Relaxed structures from a DFT study of Co at the coincidence interface of Ir(111) with N-terminated TiN(111)

They can include metastable forms and reference structures, such as a clean host or a free molecule. Learned potentials proposed many of the starting structures, and made any amorphous part.

A periodic cell (CoIr93N52Ti39, net moment 2.1 μB), relaxed in r2SCAN with the first 42 atoms held:
185
Lattice="10.8748 0 0 -5.4374 9.4178 0 0.0246 1.0838 21.7513" pbc="T T T"
Ti 7.55 0.943 17.796
Ti -0.409 1.743 17.827
Ti 2.505 2.425 17.762
Ti 5.468 3.04 17.786
Ti 0.479 4.67 17.812
Ti 3.389 5.272 17.8
Ti 1.255 7.512 17.805
Ti 4.16 8.182 17.803
Ti -3.866 8.955 17.81
Ti -0.899 9.644 17.826
Ti 8.428 3.881 17.874
Ti 6.262 5.952 17.871
Ti -1.74 6.808 17.893
N 5.825 1.366 18.747
N 0.884 2.955 18.691
N 3.794 3.553 18.684
N -2.586 10.158 18.69
N 8.801 2.199 18.814
N 6.695 4.219 18.769
N -1.159 5.136 18.775
N 1.765 5.807 18.752
N 4.616 6.474 18.802
N -3.465 7.292 18.777
N -0.461 7.974 18.8
N 5.375 9.483 18.754
N 2.506 8.688 18.97
Ir 9.23 3.09 20.644
Ir 5.172 5.687 20.643
Ir -1.414 7.909 20.645
Ir 1.109 3.146 20.675
Ir 3.842 3.274 20.67
Ir 6.533 3.368 20.664
Ir -0.319 5.431 20.665
Ir 2.393 5.567 20.666
Ir 1.184 7.924 20.712
Ir 3.858 7.929 20.713
Ir 6.763 7.881 20.669
Ir 2.51 10.25 20.707
Ir 5.287 10.157 20.667
Ir -2.848 10.258 20.674
Ir -0.138 10.369 20.663
Ir 7.953 5.562 20.823
Ir -0.23 1.309 1.113
Ir 2.492 1.341 1.102
Ir 7.892 1.319 1.107
Ir 5.187 1.371 1.109
Ir -1.599 3.644 1.148
Ir 1.11 3.662 1.114
Ir 3.825 3.706 1.115
Ir 6.525 3.719 1.15
Ir -0.197 6.026 1.112
Ir 2.487 6.029 1.142
Ir 5.219 6.076 1.108
Ir -4.26 8.4 1.111
Ir -1.557 8.415 1.118
Ir 1.127 8.408 1.139
Ir 3.867 8.394 1.135
Ir -2.894 6.065 1.152
Ir 9.287 0.547 3.328
Ir 1.129 0.557 3.332
Ir 3.841 0.56 3.341
Ir 6.568 0.552 3.321
Ir -0.238 2.903 3.336
Ir 2.481 2.909 3.341
Ir 7.924 2.9 3.34
Ir 1.139 5.261 3.34
Ir 3.862 5.273 3.342
Ir 6.579 5.26 3.337
Ir -2.943 7.614 3.348
Ir 2.5 7.616 3.328
Ir 5.223 7.619 3.322
Ir 5.214 2.905 3.352
Ir -1.587 5.255 3.36
Ir -0.217 7.622 3.35
Ir 3.844 2.121 5.549
Ir 1.136 2.126 5.568
Ir 6.557 2.116 5.563
Ir 9.286 2.117 5.564
Ir -0.211 4.477 5.561
Ir 2.502 4.486 5.553
Ir 5.217 4.47 5.563
Ir 7.94 4.467 5.571
Ir -1.58 6.831 5.555
Ir 1.142 6.838 5.56
Ir 3.865 6.832 5.566
Ir 6.577 6.824 5.562
Ir -2.953 9.191 5.561
Ir -0.238 9.188 5.559
Ir 2.491 9.188 5.565
Ir 5.207 9.187 5.56
Ir -0.253 1.341 7.778
Ir 7.912 1.316 7.784
Ir 2.449 1.368 7.806
Ir 5.16 1.355 7.781
Ir 6.58 3.641 7.793
Ir -1.559 3.672 7.778
Ir 1.186 3.737 7.782
Ir 3.88 3.685 7.759
Ir -2.925 6.012 7.775
Ir 5.24 5.981 7.784
Ir -0.201 6.069 7.777
Ir 2.54 6.087 7.781
Ir -4.34 8.387 7.78
Ir -1.626 8.406 7.78
Ir 1.117 8.434 7.776
Ir 3.859 8.418 7.772
Ir 6.396 0.701 9.937
Ir 8.138 2.731 9.947
Ir -0.041 2.948 9.949
Ir 2.668 3.054 9.949
Ir 6.667 5.08 9.934
Ir -1.502 5.227 9.94
Ir 1.233 5.405 9.942
Ir -3.018 7.534 9.941
Ir -0.271 7.701 9.938
Ir 2.5 7.868 9.933
Ir 3.628 0.554 9.967
Co 3.947 5.24 9.988
Ir 5.163 7.438 9.958
Ir -4.563 9.868 9.958
N 3.726 3.647 11.646
N 4.593 6.542 11.728
N 5.442 9.447 11.743
N 5.909 1.414 11.754
N 8.745 2.163 11.778
N 0.761 2.868 11.809
N 6.659 4.401 11.814
N 2.555 8.674 11.766
N 2.98 0.673 11.866
N -1.303 5.084 11.914
N 1.636 5.754 11.869
N -3.32 7.278 11.899
N -0.379 7.925 11.909
Ti 4.239 1.932 12.613
Ti 7.094 2.695 12.716
Ti 2.045 4.04 12.711
Ti 4.954 4.836 12.69
Ti 1.268 1.162 12.763
Ti -0.893 3.356 12.784
Ti 7.898 5.582 12.802
Ti -0.01 6.229 12.808
Ti 2.906 6.996 12.755
Ti 5.837 7.747 12.768
Ti -2.032 8.43 12.807
Ti 0.897 9.163 12.769
Ti 3.776 9.907 12.778
N 5.427 3.127 14.044
N 7.53 0.954 14.077
N -0.432 1.693 14.081
N 2.505 2.42 14.056
N 8.349 3.859 14.114
N 0.406 4.583 14.119
N 3.356 5.306 14.063
N 6.262 6.038 14.105
N 1.267 7.482 14.113
N 4.188 8.207 14.071
N -3.775 8.933 14.109
N -0.825 9.658 14.098
N -1.68 6.759 14.157
Ti 3.776 3.621 15.225
Ti 5.858 1.41 15.26
Ti 8.743 2.154 15.299
Ti 0.8 2.904 15.268
Ti 6.686 4.337 15.301
Ti -1.267 5.078 15.334
Ti 1.72 5.8 15.289
Ti 4.618 6.539 15.287
Ti -3.365 7.261 15.326
Ti -0.386 7.95 15.328
Ti 2.53 8.68 15.295
Ti 5.401 9.443 15.289
Ti -2.507 10.148 15.261
N 1.243 1.214 16.448
N 4.182 1.917 16.434
N 2.106 4.105 16.44
N 7.108 2.636 16.485
N -0.842 3.384 16.485
N 5.02 4.816 16.464
N 7.937 5.55 16.526
N 0.016 6.287 16.499
N 2.933 7.003 16.502
N 5.833 7.73 16.495
N -2.098 8.451 16.485
N 0.844 9.17 16.5
N 3.754 9.898 16.509

A periodic cell (CoIr93N52Ti39, net moment 2.3 μB), relaxed in r2SCAN with the first 42 atoms held:
185
Lattice="10.8748 0 0 -5.4374 9.4178 0 0.0246 1.0838 21.7513" pbc="T T T"
Ti 7.55 0.943 17.796
Ti -0.409 1.743 17.827
Ti 2.505 2.425 17.762
Ti 5.468 3.04 17.786
Ti 0.479 4.67 17.812
Ti 3.389 5.272 17.8
Ti 1.255 7.512 17.805
Ti 4.16 8.182 17.803
Ti -3.866 8.955 17.81
Ti -0.899 9.644 17.826
Ti 8.428 3.881 17.874
Ti 6.262 5.952 17.871
Ti -1.74 6.808 17.893
N 5.825 1.366 18.747
N 0.884 2.955 18.691
N 3.794 3.553 18.684
N -2.586 10.158 18.69
N 8.801 2.199 18.814
N 6.695 4.219 18.769
N -1.159 5.136 18.775
N 1.765 5.807 18.752
N 4.616 6.474 18.802
N -3.465 7.292 18.777
N -0.461 7.974 18.8
N 5.375 9.483 18.754
N 2.506 8.688 18.97
Ir 9.23 3.09 20.644
Ir 5.172 5.687 20.643
Ir -1.414 7.909 20.645
Ir 1.109 3.146 20.675
Ir 3.842 3.274 20.67
Ir 6.533 3.368 20.664
Ir -0.319 5.431 20.665
Ir 2.393 5.567 20.666
Ir 1.184 7.924 20.712
Ir 3.858 7.929 20.713
Ir 6.763 7.881 20.669
Ir 2.51 10.25 20.707
Ir 5.287 10.157 20.667
Ir -2.848 10.258 20.674
Ir -0.138 10.369 20.663
Ir 7.953 5.562 20.823
Ir -0.236 1.306 1.113
Ir 2.487 1.339 1.104
Ir 7.886 1.316 1.108
Ir 5.181 1.367 1.111
Ir -1.607 3.64 1.148
Ir 1.103 3.659 1.111
Ir 3.819 3.703 1.116
Ir 6.519 3.716 1.15
Ir -0.203 6.024 1.111
Ir 2.481 6.026 1.14
Ir 5.213 6.073 1.107
Ir -4.266 8.398 1.111
Ir -1.563 8.412 1.117
Ir 1.12 8.405 1.139
Ir 3.861 8.391 1.135
Ir -2.901 6.063 1.153
Ir 6.556 0.546 3.322
Ir 9.275 0.542 3.328
Ir 1.116 0.554 3.333
Ir 3.828 0.555 3.349
Ir -0.25 2.899 3.334
Ir 2.469 2.903 3.342
Ir 5.201 2.898 3.349
Ir 7.913 2.894 3.341
Ir 1.124 5.255 3.331
Ir 3.85 5.268 3.341
Ir 6.568 5.254 3.335
Ir 2.488 7.611 3.327
Ir 5.211 7.613 3.32
Ir -1.598 5.252 3.355
Ir -2.958 7.61 3.353
Ir -0.229 7.615 3.351
Ir 2.48 4.483 5.541
Ir 1.115 2.121 5.569
Ir 3.826 2.12 5.564
Ir 6.542 2.108 5.562
Ir 9.269 2.108 5.565
Ir -0.232 4.471 5.557
Ir 5.199 4.465 5.554
Ir 7.921 4.46 5.574
Ir -1.6 6.826 5.556
Ir 1.122 6.83 5.558
Ir 3.845 6.821 5.565
Ir 6.561 6.815 5.557
Ir -2.973 9.189 5.567
Ir -0.255 9.181 5.561
Ir 2.474 9.177 5.563
Ir 5.19 9.177 5.559
Ir -0.274 1.328 7.782
Ir 5.136 1.338 7.776
Ir 7.905 1.302 7.775
Ir 2.416 1.366 7.812
Ir 6.556 3.638 7.788
Ir -1.574 3.659 7.779
Ir 1.172 3.74 7.783
Ir 3.853 3.709 7.754
Ir -2.953 6.004 7.78
Ir 5.203 5.976 7.778
Ir -0.23 6.065 7.773
Ir 2.514 6.08 7.781
Ir -4.357 8.37 7.779
Ir -1.652 8.404 7.785
Ir 1.101 8.421 7.777
Ir 3.848 8.393 7.778
Ir 6.403 0.64 9.937
Ir -0.046 2.923 9.948
Ir 2.658 3.138 9.937
Ir 6.654 5.056 9.949
Ir -1.522 5.217 9.941
Ir 1.198 5.397 9.93
Ir 5.105 7.353 9.947
Ir -3.047 7.524 9.943
Ir -0.297 7.691 9.935
Ir 2.491 7.828 9.935
Ir 3.597 0.571 9.966
Ir 8.107 2.714 9.95
Co 5.187 2.892 10.014
Ir -4.632 9.802 9.959
N 3.793 3.597 11.633
N 4.633 6.577 11.745
N 5.919 1.444 11.756
N 8.763 2.169 11.775
N 0.798 2.873 11.794
N 1.67 5.758 11.838
N 2.56 8.68 11.757
N 5.449 9.463 11.769
N 2.994 0.684 11.873
N 6.698 4.418 11.85
N -1.282 5.087 11.913
N -3.304 7.287 11.906
N -0.368 7.931 11.906
Ti 4.982 4.886 12.642
Ti 4.253 1.913 12.69
Ti 2.113 4.049 12.664
Ti 2.936 7.004 12.735
Ti 1.288 1.176 12.756
Ti 7.131 2.704 12.755
Ti -0.857 3.362 12.779
Ti 7.935 5.6 12.816
Ti 0.024 6.231 12.795
Ti 5.863 7.775 12.774
Ti -2.014 8.439 12.809
Ti 0.907 9.171 12.77
Ti 3.777 9.919 12.783
N 3.376 5.305 14.046
N 7.541 0.96 14.078
N -0.418 1.701 14.081
N 2.522 2.426 14.057
N 5.445 3.128 14.059
N 8.369 3.865 14.119
N 0.429 4.588 14.106
N 6.274 6.048 14.111
N 1.281 7.485 14.102
N 4.198 8.215 14.074
N -3.761 8.942 14.118
N -0.813 9.658 14.102
N -1.666 6.763 14.157
Ti 3.795 3.626 15.222
Ti 5.875 1.405 15.273
Ti 8.758 2.16 15.304
Ti 0.821 2.914 15.259
Ti 6.689 4.334 15.301
Ti -1.262 5.079 15.333
Ti 1.724 5.802 15.28
Ti 4.625 6.543 15.284
Ti -3.36 7.262 15.329
Ti -0.381 7.953 15.325
Ti 2.538 8.682 15.293
Ti 5.408 9.452 15.291
Ti -2.502 10.144 15.273
N 1.25 1.219 16.448
N 4.189 1.921 16.436
N 2.116 4.11 16.436
N 7.118 2.639 16.49
N -0.831 3.388 16.484
N 5.027 4.821 16.465
N 7.946 5.554 16.527
N 0.027 6.287 16.495
N 2.938 7.003 16.498
N 5.837 7.733 16.494
N -2.093 8.451 16.487
N 0.851 9.168 16.504
N 3.761 9.9 16.51

A periodic cell (CoIr93N52Ti39, net moment 2.4 μB), relaxed in r2SCAN with the first 42 atoms held:
185
Lattice="10.8748 0 0 -5.4374 9.4178 0 0.0246 1.0838 21.7513" pbc="T T T"
Ti 7.55 0.943 17.796
Ti -0.409 1.743 17.827
Ti 2.505 2.425 17.762
Ti 5.468 3.04 17.786
Ti 0.479 4.67 17.812
Ti 3.389 5.272 17.8
Ti 1.255 7.512 17.805
Ti 4.16 8.182 17.803
Ti -3.866 8.955 17.81
Ti -0.899 9.644 17.826
Ti 8.428 3.881 17.874
Ti 6.262 5.952 17.871
Ti -1.74 6.808 17.893
N 5.825 1.366 18.747
N 0.884 2.955 18.691
N 3.794 3.553 18.684
N -2.586 10.158 18.69
N 8.801 2.199 18.814
N 6.695 4.219 18.769
N -1.159 5.136 18.775
N 1.765 5.807 18.752
N 4.616 6.474 18.802
N -3.465 7.292 18.777
N -0.461 7.974 18.8
N 5.375 9.483 18.754
N 2.506 8.688 18.97
Ir 9.23 3.09 20.644
Ir 5.172 5.687 20.643
Ir -1.414 7.909 20.645
Ir 1.109 3.146 20.675
Ir 3.842 3.274 20.67
Ir 6.533 3.368 20.664
Ir -0.319 5.431 20.665
Ir 2.393 5.567 20.666
Ir 1.184 7.924 20.712
Ir 3.858 7.929 20.713
Ir 6.763 7.881 20.669
Ir 2.51 10.25 20.707
Ir 5.287 10.157 20.667
Ir -2.848 10.258 20.674
Ir -0.138 10.369 20.663
Ir 7.953 5.562 20.823
Ir -0.232 1.309 1.113
Ir 2.491 1.341 1.102
Ir 7.891 1.319 1.108
Ir 5.186 1.37 1.11
Ir -1.6 3.643 1.148
Ir 1.109 3.661 1.112
Ir 3.825 3.705 1.116
Ir 6.524 3.719 1.147
Ir -0.199 6.027 1.112
Ir 2.486 6.029 1.139
Ir 5.218 6.076 1.106
Ir -4.261 8.4 1.111
Ir -1.558 8.414 1.118
Ir 1.125 8.408 1.14
Ir 3.866 8.394 1.135
Ir -2.895 6.066 1.154
Ir 9.285 0.546 3.328
Ir 1.125 0.557 3.332
Ir 3.837 0.562 3.347
Ir 6.565 0.552 3.322
Ir -0.239 2.902 3.336
Ir 2.479 2.907 3.337
Ir 5.211 2.905 3.346
Ir 7.923 2.898 3.34
Ir 1.137 5.26 3.334
Ir 3.859 5.271 3.337
Ir 6.578 5.258 3.333
Ir 2.498 7.617 3.328
Ir 5.219 7.617 3.321
Ir -1.587 5.254 3.359
Ir -2.948 7.614 3.352
Ir -0.218 7.623 3.354
Ir 2.5 4.487 5.546
Ir 1.135 2.125 5.568
Ir 3.84 2.129 5.561
Ir 6.553 2.121 5.563
Ir 9.286 2.115 5.567
Ir -0.212 4.477 5.555
Ir 5.213 4.468 5.555
Ir 7.937 4.469 5.567
Ir -1.582 6.835 5.55
Ir 1.139 6.836 5.557
Ir 3.859 6.824 5.567
Ir 6.574 6.82 5.554
Ir -2.958 9.193 5.56
Ir -0.243 9.194 5.56
Ir 2.485 9.189 5.567
Ir 5.2 9.181 5.562
Ir -0.249 1.337 7.774
Ir 7.907 1.319 7.783
Ir 2.448 1.373 7.816
Ir 5.158 1.36 7.788
Ir -1.552 3.679 7.762
Ir 1.193 3.745 7.785
Ir 3.878 3.703 7.762
Ir 6.575 3.654 7.799
Ir -2.929 6.02 7.765
Ir 5.224 5.973 7.787
Ir -0.21 6.071 7.77
Ir 2.528 6.083 7.785
Ir -4.339 8.369 7.764
Ir -1.633 8.412 7.777
Ir 1.1 8.434 7.767
Ir 3.857 8.397 7.778
Ir 6.396 0.694 9.94
Ir 8.113 2.79 9.933
Ir -0.013 2.93 9.95
Ir 2.725 3.121 9.938
Ir 6.688 5.094 9.936
Ir -1.505 5.227 9.936
Ir 1.213 5.388 9.933
Ir -3.032 7.533 9.937
Ir -0.288 7.702 9.932
Ir 2.455 7.789 9.919
Ir -4.532 9.817 9.944
Ir 3.63 0.567 9.972
Ir 5.113 7.362 9.954
Co 9.24 0.518 10.199
N 3.72 3.608 11.657
N 4.616 6.572 11.744
N 5.414 9.472 11.748
N 5.925 1.408 11.761
N 8.753 2.132 11.767
N 0.761 2.858 11.812
N 6.659 4.401 11.804
N 1.649 5.757 11.847
N 2.58 8.688 11.753
N 2.976 0.674 11.867
N -1.302 5.08 11.912
N -3.319 7.278 11.898
N -0.372 7.924 11.905
Ti 4.244 1.925 12.613
Ti 4.938 4.85 12.623
Ti 7.095 2.695 12.724
Ti 2.064 4.042 12.682
Ti 2.925 6.993 12.739
Ti 1.272 1.167 12.772
Ti -0.884 3.355 12.784
Ti 7.901 5.584 12.811
Ti -0.001 6.225 12.798
Ti 5.845 7.759 12.769
Ti -2.024 8.428 12.804
Ti 0.902 9.162 12.773
Ti 3.769 9.907 12.879
N 5.43 3.126 14.04
N 3.363 5.303 14.049
N 7.528 0.953 14.092
N -0.428 1.699 14.1
N 2.506 2.418 14.059
N 8.35 3.855 14.109
N 0.41 4.584 14.113
N 6.267 6.042 14.106
N 1.274 7.48 14.108
N 4.192 8.205 14.088
N -3.773 8.937 14.113
N -0.823 9.654 14.098
N -1.677 6.757 14.15
Ti 3.783 3.619 15.213
Ti 5.867 1.401 15.262
Ti 8.744 2.162 15.31
Ti 0.8 2.905 15.266
Ti 6.682 4.337 15.294
Ti -1.27 5.078 15.331
Ti 1.717 5.796 15.282
Ti 4.621 6.541 15.28
Ti -3.362 7.265 15.324
Ti -0.386 7.944 15.325
Ti 2.527 8.671 15.307
Ti 5.408 9.444 15.305
Ti -2.501 10.145 15.262
N 4.183 1.919 16.431
N 2.11 4.106 16.436
N 1.248 1.216 16.452
N 7.106 2.639 16.487
N -0.84 3.387 16.488
N 5.021 4.816 16.46
N 7.937 5.55 16.525
N 0.019 6.285 16.496
N 2.933 6.997 16.501
N 5.835 7.727 16.496
N -2.095 8.45 16.485
N 0.843 9.168 16.504
N 3.755 9.898 16.515

A periodic cell (CoIr92N52Ti39, net moment 2.5 μB), relaxed in r2SCAN with the first 42 atoms held:
184
Lattice="10.8748 0 0 -5.4374 9.4178 0 0.0246 1.0838 21.7513" pbc="T T T"
Ti 7.55 0.943 17.796
Ti -0.409 1.743 17.827
Ti 2.505 2.425 17.762
Ti 5.468 3.04 17.786
Ti 0.479 4.67 17.812
Ti 3.389 5.272 17.8
Ti 1.255 7.512 17.805
Ti 4.16 8.182 17.803
Ti -3.866 8.955 17.81
Ti -0.899 9.644 17.826
Ti 8.428 3.881 17.874
Ti 6.262 5.952 17.871
Ti -1.74 6.808 17.893
N 5.825 1.366 18.747
N 0.884 2.955 18.691
N 3.794 3.553 18.684
N -2.586 10.158 18.69
N 8.801 2.199 18.814
N 6.695 4.219 18.769
N -1.159 5.136 18.775
N 1.765 5.807 18.752
N 4.616 6.474 18.802
N -3.465 7.292 18.777
N -0.461 7.974 18.8
N 5.375 9.483 18.754
N 2.506 8.688 18.97
Ir 9.23 3.09 20.644
Ir 5.172 5.687 20.643
Ir -1.414 7.909 20.645
Ir 1.109 3.146 20.675
Ir 3.842 3.274 20.67
Ir 6.533 3.368 20.664
Ir -0.319 5.431 20.665
Ir 2.393 5.567 20.666
Ir 1.184 7.924 20.712
Ir 3.858 7.929 20.713
Ir 6.763 7.881 20.669
Ir 2.51 10.25 20.707
Ir 5.287 10.157 20.667
Ir -2.848 10.258 20.674
Ir -0.138 10.369 20.663
Ir 7.953 5.562 20.823
Ir -0.232 1.31 1.114
Ir 2.49 1.343 1.105
Ir 7.889 1.32 1.109
Ir 5.184 1.37 1.113
Ir 1.108 3.664 1.115
Ir 3.824 3.708 1.115
Ir -0.201 6.029 1.115
Ir 2.484 6.031 1.144
Ir 5.218 6.077 1.108
Ir -4.261 8.402 1.114
Ir -1.559 8.413 1.121
Ir 1.124 8.411 1.147
Ir 3.864 8.395 1.137
Ir -1.601 3.646 1.151
Ir 6.524 3.72 1.15
Ir -2.895 6.066 1.157
Ir 9.282 0.548 3.329
Ir 1.124 0.561 3.336
Ir 6.561 0.557 3.328
Ir -0.241 2.905 3.338
Ir 2.477 2.912 3.344
Ir 7.92 2.901 3.34
Ir 1.134 5.263 3.339
Ir 3.861 5.273 3.344
Ir 6.576 5.26 3.34
Ir 2.499 7.616 3.336
Ir 5.22 7.62 3.321
Ir 3.833 0.564 3.35
Ir 5.207 2.907 3.351
Ir -1.592 5.256 3.368
Ir -2.95 7.616 3.357
Ir -0.224 7.623 3.364
Ir 1.129 2.13 5.574
Ir 3.838 2.135 5.568
Ir 6.553 2.112 5.558
Ir 9.281 2.118 5.568
Ir -0.216 4.48 5.562
Ir 2.5 4.493 5.554
Ir 5.218 4.475 5.569
Ir 7.933 4.468 5.583
Ir -1.591 6.832 5.571
Ir 1.134 6.841 5.57
Ir 3.857 6.832 5.568
Ir 6.571 6.822 5.563
Ir -2.964 9.194 5.571
Ir -0.251 9.194 5.569
Ir 2.479 9.19 5.566
Ir 5.199 9.185 5.561
Ir -0.254 1.34 7.78
Ir 7.898 1.332 7.783
Ir 2.442 1.381 7.816
Ir 5.151 1.367 7.787
Ir -1.565 3.675 7.791
Ir 3.89 3.713 7.767
Ir 6.574 3.668 7.821
Ir 1.198 3.755 7.789
Ir -2.948 6.003 7.792
Ir 5.213 5.983 7.803
Ir -0.214 6.075 7.784
Ir 2.529 6.095 7.787
Ir -4.353 8.37 7.787
Ir -1.646 8.413 7.793
Ir 1.103 8.444 7.782
Ir 3.85 8.416 7.775
Ir 6.383 0.715 9.933
Ir 0.013 2.93 9.947
Ir 2.76 3.142 9.938
Co 6.725 5.06 9.939
Ir -1.509 5.22 9.938
Ir 1.24 5.407 9.931
Ir 5.084 7.393 9.939
Ir -3.047 7.51 9.929
Ir -0.293 7.705 9.938
Ir 2.485 7.882 9.936
Ir 3.599 0.578 9.974
Ir 8.189 2.7 9.95
Ir -4.62 9.808 9.962
N 3.731 3.609 11.665
N 4.643 6.544 11.718
N 5.912 1.401 11.761
N 8.752 2.156 11.786
N 0.772 2.866 11.81
N 6.667 4.402 11.775
N 1.654 5.755 11.846
N 2.556 8.671 11.766
N 5.438 9.453 11.757
N 2.973 0.666 11.866
N -1.288 5.079 11.908
N -3.319 7.263 11.889
N -0.381 7.922 11.907
Ti 4.235 1.919 12.62
Ti 4.966 4.839 12.639
Ti 7.084 2.698 12.689
Ti 2.074 4.043 12.683
Ti 2.937 6.984 12.718
Ti 1.271 1.165 12.762
Ti -0.883 3.355 12.778
Ti 7.892 5.561 12.767
Ti 0.003 6.226 12.8
Ti 5.853 7.75 12.757
Ti -2.032 8.421 12.81
Ti 0.9 9.153 12.775
Ti 3.775 9.906 12.79
N 5.431 3.123 14.037
N 3.369 5.302 14.048
N 7.533 0.952 14.078
N -0.428 1.692 14.085
N 2.508 2.416 14.06
N 8.349 3.857 14.105
N 0.412 4.582 14.115
N 6.273 6.035 14.1
N 1.275 7.476 14.107
N 4.194 8.2 14.068
N -3.768 8.931 14.112
N -0.823 9.649 14.1
N -1.674 6.754 14.154
Ti 3.783 3.617 15.221
Ti 5.865 1.401 15.259
Ti 8.745 2.15 15.297
Ti 0.803 2.905 15.265
Ti 6.687 4.332 15.288
Ti -1.266 5.081 15.331
Ti 1.722 5.796 15.279
Ti 4.62 6.536 15.278
Ti -3.362 7.255 15.32
Ti -0.383 7.947 15.328
Ti 2.534 8.671 15.294
Ti 5.406 9.439 15.292
Ti -2.504 10.141 15.264
N 1.245 1.213 16.448
N 4.184 1.917 16.432
N 2.11 4.104 16.436
N 7.109 2.635 16.482
N -0.841 3.384 16.482
N 5.023 4.814 16.458
N 7.939 5.547 16.523
N 0.019 6.284 16.496
N 2.937 6.999 16.498
N 5.836 7.726 16.492
N -2.095 8.447 16.484
N 0.847 9.166 16.501
N 3.756 9.896 16.507

A periodic cell (CoIr92N52Ti39, net moment 2.2 μB), relaxed in r2SCAN with the first 42 atoms held:
184
Lattice="10.8748 0 0 -5.4374 9.4178 0 0.0246 1.0838 21.7513" pbc="T T T"
Ti 7.55 0.943 17.796
Ti -0.409 1.743 17.827
Ti 2.505 2.425 17.762
Ti 5.468 3.04 17.786
Ti 0.479 4.67 17.812
Ti 3.389 5.272 17.8
Ti 1.255 7.512 17.805
Ti 4.16 8.182 17.803
Ti -3.866 8.955 17.81
Ti -0.899 9.644 17.826
Ti 8.428 3.881 17.874
Ti 6.262 5.952 17.871
Ti -1.74 6.808 17.893
N 5.825 1.366 18.747
N 0.884 2.955 18.691
N 3.794 3.553 18.684
N -2.586 10.158 18.69
N 8.801 2.199 18.814
N 6.695 4.219 18.769
N -1.159 5.136 18.775
N 1.765 5.807 18.752
N 4.616 6.474 18.802
N -3.465 7.292 18.777
N -0.461 7.974 18.8
N 5.375 9.483 18.754
N 2.506 8.688 18.97
Ir 9.23 3.09 20.644
Ir 5.172 5.687 20.643
Ir -1.414 7.909 20.645
Ir 1.109 3.146 20.675
Ir 3.842 3.274 20.67
Ir 6.533 3.368 20.664
Ir -0.319 5.431 20.665
Ir 2.393 5.567 20.666
Ir 1.184 7.924 20.712
Ir 3.858 7.929 20.713
Ir 6.763 7.881 20.669
Ir 2.51 10.25 20.707
Ir 5.287 10.157 20.667
Ir -2.848 10.258 20.674
Ir -0.138 10.369 20.663
Ir 7.953 5.562 20.823
Ir -0.228 1.311 1.114
Ir 2.495 1.343 1.105
Ir 7.893 1.322 1.11
Ir 5.189 1.373 1.114
Ir 1.113 3.663 1.113
Ir 3.828 3.707 1.118
Ir -0.196 6.03 1.113
Ir 2.49 6.031 1.142
Ir 5.222 6.077 1.109
Ir -4.258 8.403 1.112
Ir -1.554 8.417 1.119
Ir 1.128 8.41 1.141
Ir 3.869 8.396 1.135
Ir -1.599 3.647 1.151
Ir 6.53 3.722 1.153
Ir -2.891 6.068 1.155
Ir 9.291 0.549 3.329
Ir 1.131 0.563 3.337
Ir 6.572 0.553 3.325
Ir -0.233 2.908 3.333
Ir 2.485 2.915 3.341
Ir 1.143 5.266 3.338
Ir 3.868 5.277 3.343
Ir 6.584 5.266 3.341
Ir 2.505 7.62 3.33
Ir 5.227 7.625 3.321
Ir 3.842 0.565 3.351
Ir 5.216 2.903 3.358
Ir 7.932 2.899 3.35
Ir -1.582 5.259 3.361
Ir -2.941 7.619 3.353
Ir -0.212 7.627 3.357
Ir 1.144 2.131 5.567
Ir 3.847 2.134 5.572
Ir 6.566 2.122 5.57
Ir 9.294 2.122 5.563
Ir -0.205 4.484 5.559
Ir 2.509 4.496 5.55
Ir 5.225 4.472 5.559
Ir 7.949 4.474 5.576
Ir -1.576 6.841 5.555
Ir 1.148 6.846 5.565
Ir 3.872 6.836 5.572
Ir 6.58 6.824 5.556
Ir -2.956 9.195 5.568
Ir -0.236 9.198 5.568
Ir 2.499 9.193 5.569
Ir 5.213 9.193 5.573
Ir 7.93 1.322 7.781
Ir -0.216 1.354 7.796
Ir 2.466 1.387 7.801
Ir 5.17 1.369 7.798
Ir -1.543 3.671 7.778
Ir 3.894 3.717 7.764
Ir 6.588 3.658 7.797
Ir 1.205 3.752 7.784
Ir -2.925 6.033 7.772
Ir 5.236 5.989 7.782
Ir -0.203 6.083 7.776
Ir 2.541 6.099 7.785
Ir -4.342 8.405 7.802
Ir -1.636 8.425 7.788
Ir 1.122 8.448 7.782
Ir 3.884 8.419 7.799
Ir 6.419 0.716 9.934
Ir 8.172 2.712 9.948
Ir 0.014 2.944 9.934
Ir 2.745 3.125 9.934
Ir 6.705 5.072 9.937
Ir -1.497 5.226 9.937
Ir 1.237 5.42 9.933
Ir -3.038 7.539 9.937
Ir -0.289 7.72 9.934
Ir 2.497 7.86 9.933
Ir 3.584 0.566 9.966
Ir 5.094 7.315 9.968
Co -4.718 9.738 9.989
N 3.714 3.601 11.662
N 2.915 0.673 11.84
N 5.9 1.399 11.751
N 8.746 2.154 11.783
N 0.762 2.841 11.793
N 6.653 4.397 11.803
N 1.641 5.752 11.85
N 4.614 6.546 11.757
N 2.548 8.66 11.765
N 5.423 9.426 11.768
N -1.304 5.081 11.913
N -3.325 7.265 11.893
N -0.389 7.922 11.904
Ti 4.217 1.903 12.603
Ti 4.931 4.829 12.639
Ti 7.08 2.686 12.705
Ti 2.05 4.032 12.679
Ti 2.92 6.981 12.736
Ti 1.235 1.156 12.777
Ti -0.892 3.352 12.776
Ti 7.898 5.575 12.814
Ti -0.008 6.227 12.804
Ti 5.842 7.756 12.756
Ti -2.046 8.431 12.792
Ti 0.892 9.152 12.768
Ti 3.772 9.898 12.773
N 5.421 3.118 14.038
N 7.522 0.945 14.077
N -0.441 1.687 14.081
N 2.494 2.408 14.057
N 8.342 3.853 14.108
N 0.405 4.576 14.111
N 3.356 5.295 14.054
N 6.261 6.035 14.112
N 1.264 7.474 14.109
N 4.182 8.199 14.079
N -3.777 8.928 14.115
N -0.838 9.652 14.088
N -1.685 6.755 14.15
Ti 3.772 3.611 15.214
Ti 5.853 1.4 15.257
Ti 8.738 2.149 15.292
Ti 0.796 2.903 15.266
Ti 6.679 4.329 15.296
Ti -1.274 5.074 15.332
Ti 1.711 5.793 15.283
Ti 4.619 6.528 15.285
Ti -3.367 7.257 15.325
Ti -0.396 7.943 15.323
Ti 2.519 8.671 15.297
Ti 5.393 9.437 15.295
Ti -2.513 10.14 15.263
N 1.239 1.212 16.448
N 4.178 1.914 16.431
N 2.105 4.102 16.436
N 7.102 2.631 16.482
N -0.846 3.382 16.484
N 5.017 4.811 16.46
N 7.934 5.545 16.525
N 0.014 6.283 16.496
N 2.931 6.997 16.498
N 5.83 7.725 16.495
N -2.101 8.448 16.485
N 0.84 9.166 16.5
N 3.75 9.894 16.508
